Relaxed point defects in GeSi (F-43m)

Each is one defect in a periodic cell, named by the atoms that it adds and removes. Nearby atoms may have rearranged, and its site needn't be the most stable one. Unless it was free, the lattice is the bulk crystal's, which may come from another functional.

Ta in place of one Si atom (Ge27Si26Ta, charge +1), loosely relaxed in r2SCAN:
54
Lattice="-8.3177 0 8.3177 0 8.3177 8.3177 -8.3177 8.3177 0" pbc="T T T"
Ge -2.719 2.721 0.025
Ge -8.113 8.295 0.202
Ge -2.873 5.59 2.73
Si -6.99 6.97 4.024
Si -4.202 4.165 4.115
Si -9.717 9.701 4.122
Ge -5.586 5.588 5.446
Ge -2.823 2.766 5.495
Ge -8.341 8.299 5.495
Ge -8.288 2.721 5.596
Ge -11.069 5.515 5.566
Ge -0.095 5.585 5.575
Ge -2.708 8.304 5.611
Ge -5.52 11.079 5.598
Si -6.909 4.194 6.913
Si -9.705 6.944 6.929
Si -4.209 6.928 6.883
Si -12.513 9.699 6.918
Si -6.957 9.667 6.905
Si -9.732 12.407 6.906
Ge -2.748 5.583 8.226
Ge -5.62 2.713 8.323
Ge -8.333 5.533 8.3
Ge -11.138 8.299 8.294
Ge -5.554 8.306 8.309
Ge -8.331 11.051 8.303
Ge -5.558 13.789 8.271
Si -12.611 6.972 9.642
Si -9.723 4.197 9.724
Si -6.95 6.916 9.683
Si -9.728 9.665 9.678
Si -4.157 9.681 9.698
Si -6.95 12.442 9.685
Si -12.393 12.502 9.688
Si -9.693 15.213 9.686
Ge -14.337 8.395 10.614
Ta -14.024 10.944 10.931
Ge -8.313 2.724 11.02
Ge -5.528 5.59 11.109
Ge -8.326 8.303 11.082
Ge -11.036 11.074 11.119
Ge -5.565 11.053 11.069
Ge -8.362 13.789 11.077
Ge -11.089 16.595 11.063
Si -9.753 6.927 12.426
Si -12.5 9.568 12.45
Si -6.935 9.679 12.477
Si -9.679 12.435 12.533
Si -12.441 15.239 12.51
Si -15.269 12.509 12.561
Ge -13.888 16.592 13.864
Si -12.419 12.436 15.272
Si -15.268 15.212 15.259
Si -9.571 9.628 15.38

Ta in place of one Si atom (Ge27Si26Ta, charge -1), loosely relaxed in r2SCAN:
54
Lattice="-8.3177 0 8.3177 0 8.3177 8.3177 -8.3177 8.3177 0" pbc="T T T"
Ge -2.725 2.716 0.009
Ge -2.84 5.574 2.735
Si -6.96 6.974 4.044
Si -4.195 4.169 4.125
Si -9.702 9.707 4.132
Ge -2.808 2.774 5.509
Ge -5.587 5.575 5.477
Ge -8.341 8.277 5.509
Ge -0.091 5.646 5.588
Ge -5.58 11.053 5.587
Si -6.908 4.156 6.922
Si -9.712 6.905 6.918
Si -4.195 6.96 6.866
Si -12.5 9.706 6.934
Si -6.974 9.67 6.909
Si -9.735 12.457 6.91
Ge -2.748 5.635 8.243
Ge -8.329 5.51 8.304
Ge -11.118 8.276 8.29
Ge -5.563 8.304 8.306
Ge -8.339 11.072 8.288
Ge -5.532 13.796 8.28
Ge -13.983 10.982 8.371
Ge -16.359 8.394 8.587
Si -12.35 12.477 9.64
Si -9.711 4.16 9.728
Si -6.949 6.905 9.689
Si -12.582 6.977 9.676
Si -9.713 9.665 9.654
Si -4.157 9.677 9.699
Si -6.948 12.452 9.684
Si -9.655 15.257 9.692
Ge -14.351 8.395 10.597
Ge -16.577 11.001 10.983
Ta -13.981 11.036 10.981
Ge -8.328 8.302 11.077
Ge -11.032 11.034 11.059
Ge -5.563 11.057 11.071
Ge -8.356 13.798 11.094
Ge -13.868 13.861 11.105
Ge -11.086 16.596 11.08
Si -12.593 9.521 12.325
Si -9.776 6.966 12.446
Si -6.933 9.675 12.479
Si -9.699 12.401 12.502
Si -12.458 15.215 12.493
Si -15.325 12.5 12.614
Ge -11.085 8.394 13.879
Ge -8.309 11.032 13.908
Ge -11.082 13.798 13.865
Ge -13.871 16.593 13.868
Si -12.445 12.401 15.248
Si -15.256 15.251 15.301
Si -9.581 9.593 15.373

Ta in place of one Si atom (Ge27Si26Ta, charge -3), relaxed in r2SCAN:
54
Lattice="-8.3177 0 8.3177 0 8.3177 8.3177 -8.3177 8.3177 0" pbc="T T T"
Ge -8.296 10.909 2.656
Si -6.944 6.978 4.044
Si -4.185 4.173 4.131
Si -9.731 9.687 4.12
Ge -2.799 2.756 5.505
Ge -5.584 5.586 5.485
Ge -8.355 8.265 5.506
Ge -8.325 2.737 5.603
Ge -5.582 10.996 5.589
Si -9.661 12.453 6.839
Si -6.894 4.167 6.938
Si -9.731 6.903 6.923
Si -4.166 6.944 6.89
Si -6.972 9.647 6.913
Si -12.507 9.74 6.95
Ge -2.686 5.573 8.217
Ge -11.043 2.729 8.315
Ge -8.343 5.508 8.316
Ge -11.131 8.288 8.304
Ge -5.573 8.283 8.316
Ge -8.333 11.057 8.288
Ge -13.976 11.012 8.4
Ge -16.344 8.445 8.636
Si -12.407 12.584 9.628
Si -6.964 6.907 9.704
Si -12.563 6.967 9.711
Si -9.746 9.706 9.675
Si -4.157 9.676 9.695
Si -6.951 12.469 9.678
Si -9.656 15.275 9.659
Si -9.696 4.135 9.756
Ge -14.295 8.396 10.638
Ge -5.498 5.555 11.01
Ta -13.985 11.001 10.993
Ge -11.094 11.074 11.05
Ge -11.125 5.569 11.053
Ge -8.346 8.325 11.074
Ge -5.564 11.066 11.068
Ge -8.359 13.826 11.089
Ge -11.11 16.561 11.087
Si -12.559 9.563 12.365
Si -9.744 6.961 12.467
Si -6.941 9.691 12.494
Si -15.389 12.385 12.546
Si -9.714 12.415 12.479
Si -12.501 15.199 12.48
Ge -8.293 5.61 13.844
Ge -11.092 8.386 13.877
Ge -11.11 13.802 13.861
Ge -13.868 16.602 13.887
Si -12.481 12.401 15.24
Si -15.281 15.291 15.319
Si -9.587 9.581 15.375
Ge -13.846 13.83 16.597

Ta in place of one Si atom (Ge27Si26Ta, charge -2, atomic moments summing to 0.5 μB), loosely relaxed in r2SCAN:
54
Lattice="-8.3177 0 8.3177 0 8.3177 8.3177 -8.3177 8.3177 0" pbc="T T T"
Ge -2.727 2.718 0.01
Si -4.183 4.17 4.131
Si -6.952 6.968 4.057
Si -9.709 9.702 4.129
Ge -2.801 2.763 5.511
Ge -5.581 5.571 5.489
Ge -8.347 8.272 5.511
Ge -8.308 2.72 5.594
Ge -5.574 11.019 5.584
Si -6.898 4.154 6.934
Si -9.72 6.899 6.916
Si -4.172 6.944 6.881
Si -12.499 9.711 6.936
Si -6.973 9.663 6.911
Si -9.714 12.454 6.896
Ge -8.333 5.509 8.306
Ge -2.727 5.602 8.257
Ge -11.118 8.276 8.295
Ge -5.56 8.296 8.302
Ge -8.337 11.061 8.293
Ge -5.528 13.802 8.281
Ge -13.988 10.969 8.38
Ge -16.337 8.415 8.62
Si -12.388 12.51 9.649
Si -9.702 4.149 9.74
Si -6.959 6.917 9.684
Si -12.568 6.965 9.686
Si -9.725 9.676 9.666
Si -4.159 9.673 9.701
Si -6.948 12.455 9.685
Si -9.649 15.264 9.689
Ge -14.326 8.381 10.617
Ge -16.585 10.96 10.972
Ta -13.97 10.99 10.973
Ge -11.137 5.57 11.056
Ge -5.548 5.557 11.059
Ge -8.338 8.304 11.078
Ge -11.057 11.032 11.065
Ge -5.559 11.062 11.075
Ge -8.354 13.802 11.099
Ge -11.093 16.583 11.087
Si -12.575 9.538 12.373
Si -9.747 6.946 12.468
Si -6.933 9.676 12.481
Si -9.706 12.399 12.495
Si -12.48 15.205 12.482
Si -15.328 12.469 12.552
Ge -8.343 5.606 13.892
Ge -11.071 8.381 13.885
Ge -11.097 13.797 13.857
Ge -13.867 16.592 13.872
Si -12.458 12.396 15.243
Si -15.259 15.266 15.312
Si -9.574 9.591 15.382

Ta in place of one Si atom (Ge27Si26Ta, atomic moments summing to 0.6 μB), loosely relaxed in r2SCAN:
54
Lattice="-8.3177 0 8.3177 0 8.3177 8.3177 -8.3177 8.3177 0" pbc="T T T"
Ge -2.724 2.719 0.019
Ge -2.853 5.584 2.732
Si -6.977 6.974 4.036
Si -4.201 4.172 4.116
Si -9.72 9.695 4.137
Ge -2.82 2.779 5.5
Ge -5.587 5.584 5.464
Ge -8.34 8.288 5.509
Ge -8.298 2.718 5.591
Ge -0.093 5.621 5.588
Ge -5.547 11.058 5.576
Si -6.908 4.173 6.919
Si -9.704 6.921 6.929
Si -4.193 6.945 6.87
Si -12.5 9.694 6.917
Si -6.963 9.668 6.91
Si -9.733 12.431 6.907
Ge -2.737 5.618 8.231
Ge -8.326 5.52 8.307
Ge -11.123 8.288 8.293
Ge -5.552 8.303 8.304
Ge -13.957 10.989 8.339
Ge -8.337 11.063 8.297
Ge -5.547 13.788 8.275
Ge -16.383 8.359 8.565
Si -9.714 4.174 9.726
Si -6.946 6.915 9.687
Si -12.596 6.976 9.656
Si -9.719 9.663 9.671
Si -4.157 9.677 9.699
Si -6.949 12.443 9.685
Si -12.376 12.502 9.65
Si -9.667 15.24 9.692
Ge -14.36 8.405 10.589
Ge -16.614 10.999 11.005
Ta -14 11.025 10.958
Ge -5.53 5.58 11.111
Ge -8.329 8.298 11.086
Ge -11.055 11.048 11.089
Ge -5.564 11.053 11.071
Ge -8.36 13.789 11.085
Ge -11.089 16.594 11.071
Si -9.767 6.946 12.444
Si -12.573 9.499 12.372
Si -6.934 9.675 12.478
Si -9.698 12.413 12.516
Si -12.441 15.228 12.508
Si -15.307 12.513 12.578
Ge -11.047 8.365 13.91
Ge -11.071 13.815 13.878
Ge -13.88 16.59 13.863
Si -12.433 12.415 15.254
Si -15.26 15.236 15.286
Si -9.568 9.615 15.384

Ta in place of one Si atom (Ge27Si26Ta, charge +1), relaxed in HSE06:
54
Lattice="-8.3177 0 8.3177 0 8.3177 8.3177 -8.3177 8.3177 0" pbc="T T T"
Ge -2.72 2.714 0.029
Ge -8.106 8.294 0.207
Ge -2.877 5.585 2.718
Si -6.994 6.976 4.018
Si -4.203 4.168 4.114
Si -9.72 9.699 4.121
Ge -5.598 5.581 5.442
Ge -2.828 2.762 5.491
Ge -8.337 8.305 5.496
Ge -8.288 2.714 5.596
Ge -11.065 5.518 5.569
Ge -0.108 5.588 5.577
Ge -2.708 8.305 5.611
Ge -5.518 11.081 5.599
Si -6.912 4.19 6.922
Si -4.216 6.926 6.873
Si -9.703 6.951 6.931
Si -12.517 9.697 6.914
Si -6.952 9.668 6.909
Si -9.734 12.397 6.903
Ge -2.743 5.587 8.212
Ge -8.329 5.54 8.304
Ge -11.138 8.305 8.296
Ge -5.549 8.303 8.308
Ge -13.946 11.015 8.337
Ge -8.329 11.05 8.305
Ge -5.563 13.784 8.271
Si -12.618 6.977 9.635
Si -9.714 4.193 9.721
Si -6.946 6.922 9.688
Si -9.724 9.666 9.681
Si -4.161 9.681 9.7
Si -6.948 12.438 9.688
Si -12.386 12.507 9.687
Si -9.692 15.215 9.683
Ge -14.344 8.401 10.605
Ta -14.014 10.955 10.941
Ge -16.618 11.023 11.011
Ge -5.524 5.587 11.113
Ge -8.326 8.302 11.086
Ge -11.035 11.075 11.119
Ge -5.562 11.053 11.071
Ge -8.364 13.786 11.074
Ge -11.091 16.593 11.058
Si -9.763 6.928 12.419
Si -12.497 9.582 12.454
Si -6.934 9.681 12.473
Si -9.679 12.438 12.539
Si -12.435 15.242 12.516
Si -15.271 12.512 12.567
Ge -13.895 16.59 13.86
Si -12.413 12.439 15.274
Si -15.271 15.213 15.259
Si -9.568 9.625 15.384

Ta in place of one Si atom (Ge27Si26Ta, atomic moments summing to 0.6 μB), relaxed in HSE06:
54
Lattice="-8.3177 0 8.3177 0 8.3177 8.3177 -8.3177 8.3177 0" pbc="T T T"
Ge -2.719 2.715 0.017
Ge -2.858 5.58 2.725
Si -6.967 6.98 4.028
Si -4.198 4.171 4.12
Si -9.708 9.704 4.126
Ge -2.819 2.766 5.5
Ge -5.593 5.579 5.46
Ge -8.338 8.286 5.5
Ge -8.3 2.715 5.596
Ge -0.099 5.618 5.583
Ge -5.541 11.057 5.573
Si -6.906 4.17 6.922
Si -9.704 6.924 6.927
Si -4.202 6.947 6.866
Si -12.509 9.702 6.928
Si -6.963 9.667 6.905
Si -9.734 12.426 6.906
Ge -2.741 5.615 8.226
Ge -8.326 5.517 8.308
Ge -11.132 8.285 8.295
Ge -5.554 8.304 8.307
Ge -8.333 11.06 8.301
Ge -5.545 13.793 8.276
Ge -13.971 10.989 8.356
Ge -16.384 8.352 8.563
Si -9.712 4.172 9.729
Si -6.946 6.912 9.689
Si -12.604 6.983 9.666
Si -9.726 9.665 9.67
Si -4.156 9.681 9.699
Si -6.948 12.45 9.687
Si -12.375 12.503 9.656
Si -9.667 15.239 9.683
Ge -14.357 8.413 10.593
Ge -16.596 11 10.991
Ta -13.999 11.018 10.958
Ge -8.327 8.302 11.083
Ge -11.06 11.047 11.095
Ge -5.562 11.056 11.072
Ge -8.36 13.794 11.088
Ge -13.843 13.892 11.114
Ge -11.083 16.595 11.067
Si -9.771 6.949 12.434
Si -12.568 9.501 12.379
Si -6.934 9.68 12.478
Si -9.696 12.413 12.516
Si -12.439 15.235 12.511
Si -15.3 12.515 12.582
Ge -11.047 8.359 13.91
Ge -11.073 13.813 13.878
Ge -13.884 16.592 13.868
Si -12.434 12.415 15.257
Si -15.268 15.235 15.284
Si -9.567 9.607 15.384

Ta in place of one Si atom (Ge27Si26Ta, charge -1), relaxed in HSE06:
54
Lattice="-8.3177 0 8.3177 0 8.3177 8.3177 -8.3177 8.3177 0" pbc="T T T"
Ge -2.714 2.71 0.004
Si -6.94 6.985 4.035
Si -4.189 4.17 4.127
Si -9.689 9.725 4.118
Ge -2.81 2.758 5.511
Ge -5.595 5.57 5.475
Ge -8.341 8.276 5.493
Ge -0.097 5.644 5.581
Ge -5.572 11.048 5.576
Si -6.901 4.147 6.926
Si -9.71 6.909 6.919
Si -4.2 6.965 6.857
Si -12.514 9.72 6.95
Si -6.974 9.667 6.899
Si -9.739 12.453 6.91
Ge -2.754 5.636 8.239
Ge -8.331 5.498 8.305
Ge -11.133 8.271 8.291
Ge -5.564 8.305 8.309
Ge -8.335 11.066 8.292
Ge -5.529 13.811 8.28
Ge -13.998 10.98 8.394
Ge -16.356 8.396 8.589
Si -12.352 12.478 9.64
Si -9.707 4.148 9.737
Si -6.95 6.898 9.69
Si -12.594 6.988 9.694
Si -9.726 9.665 9.654
Si -4.151 9.681 9.7
Si -6.947 12.464 9.684
Si -9.651 15.259 9.676
Ge -14.357 8.408 10.593
Ge -11.159 5.572 11.042
Ge -16.551 10.996 10.969
Ta -13.973 11.029 10.985
Ge -8.328 8.305 11.074
Ge -11.045 11.031 11.066
Ge -5.563 11.06 11.072
Ge -8.354 13.811 11.099
Ge -13.861 13.853 11.11
Ge -11.073 16.596 11.078
Si -12.598 9.511 12.325
Si -9.785 6.971 12.44
Si -6.934 9.678 12.484
Si -9.698 12.398 12.497
Si -12.454 15.221 12.494
Si -15.322 12.501 12.613
Ge -11.084 8.402 13.879
Ge -8.314 11.03 13.917
Ge -11.083 13.793 13.866
Ge -13.871 16.593 13.878
Si -12.45 12.398 15.252
Si -15.272 15.255 15.302
Si -9.575 9.577 15.376

Ta in place of one Si atom (Ge27Si26Ta, charge -2, atomic moments summing to 0.5 μB), relaxed in HSE06:
54
Lattice="-8.3177 0 8.3177 0 8.3177 8.3177 -8.3177 8.3177 0" pbc="T T T"
Ge -2.719 2.718 0.007
Si -6.941 6.974 4.05
Si -4.183 4.168 4.133
Si -9.701 9.709 4.12
Ge -2.801 2.75 5.51
Ge -5.587 5.569 5.487
Ge -8.346 8.27 5.502
Ge -8.311 2.718 5.599
Ge -5.569 11.017 5.575
Si -6.893 4.149 6.938
Si -9.72 6.902 6.917
Si -4.177 6.946 6.878
Si -12.508 9.716 6.941
Si -6.976 9.664 6.904
Si -9.711 12.45 6.891
Ge -8.333 5.504 8.306
Ge -2.725 5.6 8.253
Ge -11.128 8.275 8.296
Ge -5.563 8.298 8.302
Ge -8.336 11.059 8.297
Ge -13.992 10.966 8.391
Ge -16.341 8.419 8.621
Si -12.388 12.509 9.642
Si -9.695 4.144 9.745
Si -6.958 6.913 9.685
Si -12.573 6.97 9.697
Si -9.733 9.676 9.666
Si -4.155 9.676 9.699
Si -6.947 12.461 9.685
Si -9.647 15.265 9.679
Ge -14.322 8.387 10.62
Ge -16.569 10.964 10.974
Ta -13.965 10.986 10.977
Ge -5.548 5.548 11.063
Ge -11.139 5.566 11.051
Ge -8.337 8.306 11.077
Ge -11.067 11.031 11.069
Ge -5.56 11.062 11.074
Ge -8.353 13.809 11.102
Ge -11.087 16.582 11.084
Si -12.575 9.529 12.374
Si -9.754 6.949 12.462
Si -6.933 9.678 12.483
Si -9.706 12.398 12.492
Si -12.477 15.207 12.482
Si -15.33 12.474 12.556
Ge -8.345 5.613 13.893
Ge -11.07 8.382 13.888
Ge -11.096 13.794 13.858
Ge -13.869 16.589 13.877
Si -12.461 12.395 15.244
Si -15.271 15.272 15.319
Si -9.571 9.582 15.384
Ge -13.844 13.81 16.599

Ta in place of one Si atom (Ge27Si26Ta, charge -3), relaxed in HSE06:
54
Lattice="-8.3177 0 8.3177 0 8.3177 8.3177 -8.3177 8.3177 0" pbc="T T T"
Ge -8.279 10.911 2.656
Si -6.942 6.986 4.042
Si -4.179 4.175 4.135
Si -9.726 9.691 4.11
Ge -2.8 2.744 5.506
Ge -5.593 5.58 5.482
Ge -8.358 8.269 5.502
Ge -8.318 2.733 5.592
Ge -5.58 10.988 5.582
Si -9.654 12.45 6.823
Si -6.894 4.16 6.942
Si -9.728 6.902 6.925
Si -4.168 6.937 6.882
Si -6.975 9.644 6.913
Si -12.518 9.743 6.959
Ge -2.675 5.569 8.206
Ge -8.337 5.508 8.321
Ge -11.133 8.288 8.304
Ge -5.57 8.279 8.312
Ge -2.73 11.042 8.322
Ge -8.335 11.06 8.286
Ge -13.995 10.998 8.422
Ge -16.344 8.461 8.645
Si -12.408 12.583 9.614
Si -6.964 6.912 9.711
Si -12.567 6.973 9.715
Si -9.747 9.706 9.672
Si -4.164 9.674 9.702
Si -6.951 12.471 9.677
Si -9.652 15.274 9.655
Si -9.689 4.129 9.756
Ge -14.294 8.408 10.64
Ge -5.499 5.547 11.009
Ge -11.126 5.563 11.044
Ta -13.976 11.011 11.008
Ge -11.103 11.071 11.048
Ge -8.357 8.32 11.078
Ge -5.562 11.075 11.072
Ge -8.356 13.826 11.092
Ge -11.105 16.56 11.084
Si -12.56 9.55 12.361
Si -9.757 6.958 12.469
Si -6.937 9.685 12.483
Si -9.72 12.414 12.477
Si -12.504 15.202 12.478
Si -15.392 12.393 12.551
Ge -8.286 5.625 13.848
Ge -11.09 8.393 13.885
Ge -11.111 13.805 13.857
Ge -13.871 16.601 13.889
Si -12.479 12.398 15.234
Si -15.283 15.3 15.333
Si -9.58 9.588 15.379
Ge -13.843 13.828 16.597

Se in place of one Ge atom (Ge63SeSi64, charge +2), relaxed in r2SCAN:
128
Lattice="-11.0903 0 11.0903 0 11.0903 11.0903 -11.0903 11.0903 0" pbc="T T T"
Ge -2.787 2.785 0.032
Ge -5.544 5.543 0.009
Ge -8.301 8.298 0.043
Ge -2.782 0.029 2.784
Ge -5.548 2.773 2.778
Ge -0.032 2.785 2.789
Ge -8.307 5.528 2.783
Ge -2.778 5.545 2.779
Ge -11.047 8.297 2.79
Ge -5.536 8.302 2.784
Ge -8.298 11.045 2.793
Si -4.157 4.154 4.16
Si -6.927 6.922 4.162
Si -9.701 9.7 4.19
Si -12.473 12.472 4.183
Ge -5.544 0.005 5.545
Ge -8.311 2.773 5.54
Ge -11.08 5.543 5.546
Ge -5.543 5.534 5.546
Ge -0.008 5.543 5.545
Ge -2.782 8.303 5.538
Ge -5.545 11.077 5.545
Ge -13.86 8.319 5.551
Ge -8.306 8.302 5.555
Ge -11.088 11.086 5.564
Ge -13.867 13.862 5.551
Ge -8.318 13.861 5.554
Si -6.93 4.154 6.932
Si -9.705 6.932 6.937
Si -4.159 6.923 6.93
Si -12.478 9.701 6.94
Si -6.933 9.704 6.936
Si -15.245 12.472 6.935
Si -9.7 12.478 6.939
Si -12.472 15.242 6.933
Ge -8.306 0.029 8.307
Ge -11.056 2.787 8.3
Ge -5.539 2.772 8.314
Ge -8.31 5.545 8.312
Ge -2.78 5.528 8.31
Ge -13.861 5.553 8.319
Ge -16.631 8.319 8.32
Ge -11.086 8.317 8.321
Ge -5.551 8.303 8.309
Ge -0.04 8.299 8.302
Ge -2.792 11.047 8.297
Ge -13.86 11.089 8.321
Ge -8.318 11.085 8.32
Ge -11.091 13.857 8.32
Ge -5.553 13.862 8.318
Ge -8.32 16.629 8.321
Si -9.705 4.182 9.706
Si -12.478 6.939 9.702
Si -6.935 6.932 9.705
Si -15.241 9.701 9.703
Si -9.704 9.705 9.705
Si -4.187 9.702 9.703
Si -17.998 12.472 9.708
Si -12.475 12.474 9.706
Si -6.937 12.478 9.701
Si -15.247 15.243 9.708
Si -9.7 15.241 9.701
Si -12.477 17.991 9.703
Se -11.092 0.017 11.088
Ge -8.301 2.785 11.058
Ge -5.545 5.543 11.082
Ge -11.09 5.56 11.091
Ge -13.86 8.317 11.094
Ge -8.319 8.317 11.087
Ge -2.787 8.299 11.05
Ge -16.617 11.086 11.092
Ge -11.089 11.087 11.091
Ge -5.562 11.087 11.09
Ge -13.861 13.857 11.09
Ge -8.318 13.857 11.092
Ge -11.089 16.613 11.09
Si -12.474 4.182 12.474
Si -15.244 6.932 12.476
Si -9.702 6.939 12.478
Si -17.991 9.7 12.479
Si -12.475 9.705 12.476
Si -6.939 9.701 12.478
Si -15.242 12.478 12.481
Si -9.705 12.475 12.475
Si -4.181 12.472 12.473
Si -12.479 15.241 12.479
Si -6.932 15.242 12.474
Si -18.016 15.255 12.492
Si -15.251 18.019 12.49
Si -9.701 17.989 12.479
Si -12.543 20.715 12.547
Si -20.715 12.545 12.556
Ge -8.318 5.552 13.862
Ge -11.093 8.317 13.861
Ge -5.549 8.319 13.861
Ge -13.861 11.085 13.862
Ge -8.319 11.09 13.861
Ge -16.628 13.861 13.862
Ge -11.088 13.857 13.861
Ge -13.86 16.629 13.86
Si -12.475 6.932 15.245
Si -15.245 9.705 15.246
Si -9.702 9.701 15.241
Si -12.479 12.478 15.242
Si -6.933 12.473 15.246
Si -9.707 15.242 15.248
Si -18.017 12.494 15.254
Si -20.778 15.255 15.255
Si -15.252 15.256 15.251
Si -18.02 18.024 15.251
Si -12.49 18.019 15.252
Si -15.251 20.783 15.252
Ge -8.32 8.319 16.631
Ge -11.09 11.087 16.618
Ge -13.862 13.862 16.626
Ge -16.636 16.638 16.635
Si -12.478 9.702 17.992
Si -15.255 12.495 18.015
Si -9.706 12.472 17.997
Si -18.02 15.256 18.02
Si -12.493 15.256 18.015
Si -20.781 18.019 18.02
Si -15.252 18.024 18.02
Si -18.019 20.784 18.019
Si -12.555 12.548 20.713
Si -20.726 20.716 20.728
Si -15.254 15.255 20.778
Si -18.019 18.019 20.781

Se in place of one Ge atom (Ge63SeSi64), relaxed in r2SCAN:
128
Lattice="-11.0903 0 11.0903 0 11.0903 11.0903 -11.0903 11.0903 0" pbc="T T T"
Ge -2.774 2.776 0.027
Se -11.085 11.081 0.006
Ge -2.821 0.019 2.82
Ge -5.555 2.775 2.781
Ge -0.021 2.783 2.78
Ge -8.32 5.555 2.769
Ge -2.774 5.551 2.776
Ge -11.098 8.311 2.787
Ge -5.544 8.316 2.77
Ge -8.324 11.07 2.766
Si -4.16 4.163 4.158
Si -6.933 6.937 4.158
Si -9.714 9.703 4.163
Si -12.487 12.484 4.17
Ge -8.31 2.775 5.536
Ge -5.545 5.548 5.545
Ge -8.32 8.318 5.545
Ge -11.096 11.092 5.549
Ge -5.544 11.076 5.545
Ge -8.317 13.856 5.542
Ge -11.089 16.624 5.547
Ge -2.781 2.777 5.553
Si -6.931 4.163 6.931
Si -9.706 6.932 6.93
Si -4.157 6.937 6.932
Si -12.479 9.701 6.933
Si -6.936 9.703 6.936
Si -15.251 12.474 6.929
Si -9.706 12.48 6.932
Si -12.482 15.252 6.935
Ge -8.27 0.019 8.269
Ge -11.065 2.775 8.317
Ge -5.535 2.777 8.309
Ge -8.314 5.551 8.316
Ge -2.771 5.553 8.32
Ge -11.089 8.315 8.32
Ge -5.547 8.315 8.32
Ge -13.862 11.09 8.317
Ge -8.318 11.093 8.32
Ge -2.764 11.064 8.327
Ge -11.094 13.863 8.318
Ge -5.54 13.856 8.318
Ge -8.32 16.633 8.322
Si -9.7 4.174 9.701
Si -12.48 6.929 9.7
Si -6.929 6.93 9.708
Si -15.246 9.701 9.7
Si -9.703 9.705 9.703
Si -4.167 9.7 9.711
Si -18.011 12.484 9.694
Si -12.477 12.478 9.703
Si -6.931 12.48 9.707
Si -9.707 15.249 9.706
Si -15.245 15.252 9.7
Si -12.475 18.036 9.705
Ge -8.309 2.785 11.067
Ge -11.09 5.549 11.091
Ge -19.39 8.308 11.086
Ge -13.861 8.315 11.091
Ge -8.319 8.314 11.09
Ge -2.799 8.302 11.093
Ge -16.631 11.091 11.085
Ge -11.09 11.089 11.091
Ge -5.55 11.089 11.096
Ge -13.861 13.863 11.087
Ge -8.319 13.863 11.093
Ge -16.634 16.625 11.093
Ge -11.091 16.642 11.089
Ge -5.544 16.626 11.093
Si -12.479 4.173 12.481
Si -15.25 6.932 12.474
Si -9.701 6.93 12.48
Si -18.016 9.703 12.468
Si -12.477 9.705 12.478
Si -6.934 9.7 12.481
Si -15.248 12.48 12.474
Si -9.703 12.478 12.478
Si -4.172 12.483 12.487
Si -20.735 12.57 12.532
Si -18.024 15.243 12.478
Si -12.474 15.249 12.474
Si -6.936 15.252 12.481
Si -15.255 18.013 12.48
Si -9.708 18.036 12.473
Si -12.635 20.713 12.616
Ge -11.092 8.314 13.862
Ge -13.861 11.093 13.862
Ge -8.317 11.089 13.864
Ge -16.638 13.856 13.863
Ge -11.087 13.863 13.862
Ge -19.408 16.625 13.862
Ge -13.858 16.634 13.861
Ge -16.633 19.404 13.864
Si -15.245 9.703 15.245
Si -9.701 9.7 15.248
Si -18.027 12.471 15.244
Si -12.475 12.481 15.25
Si -20.792 15.243 15.247
Si -15.246 15.247 15.246
Si -9.699 15.252 15.245
Si -18.021 18.017 15.25
Si -12.472 6.93 15.253
Si -6.929 12.471 15.252
Si -12.477 18.016 15.252
Si -15.258 20.791 15.26
Ge -13.86 8.316 16.634
Ge -11.085 11.09 16.631
Ge -13.863 13.857 16.641
Ge -16.634 16.625 16.637
Ge -11.086 16.626 16.636
Ge -19.407 19.403 16.638
Ge -13.861 19.403 16.633
Ge -16.633 22.163 16.637
Si -12.468 9.701 18.015
Si -15.243 12.47 18.029
Si -9.694 12.482 18.009
Si -18.024 15.246 18.025
Si -12.475 15.241 18.026
Si -20.791 18.014 18.017
Si -15.248 18.018 18.022
Si -18.011 20.79 18.012
Ge -11.085 8.305 19.385
Ge -13.862 16.623 19.409
Ge -16.637 19.403 19.409
Si -20.648 20.714 20.642
Si -12.521 12.545 20.752
Si -15.244 15.241 20.796
Si -18.018 18.016 20.793
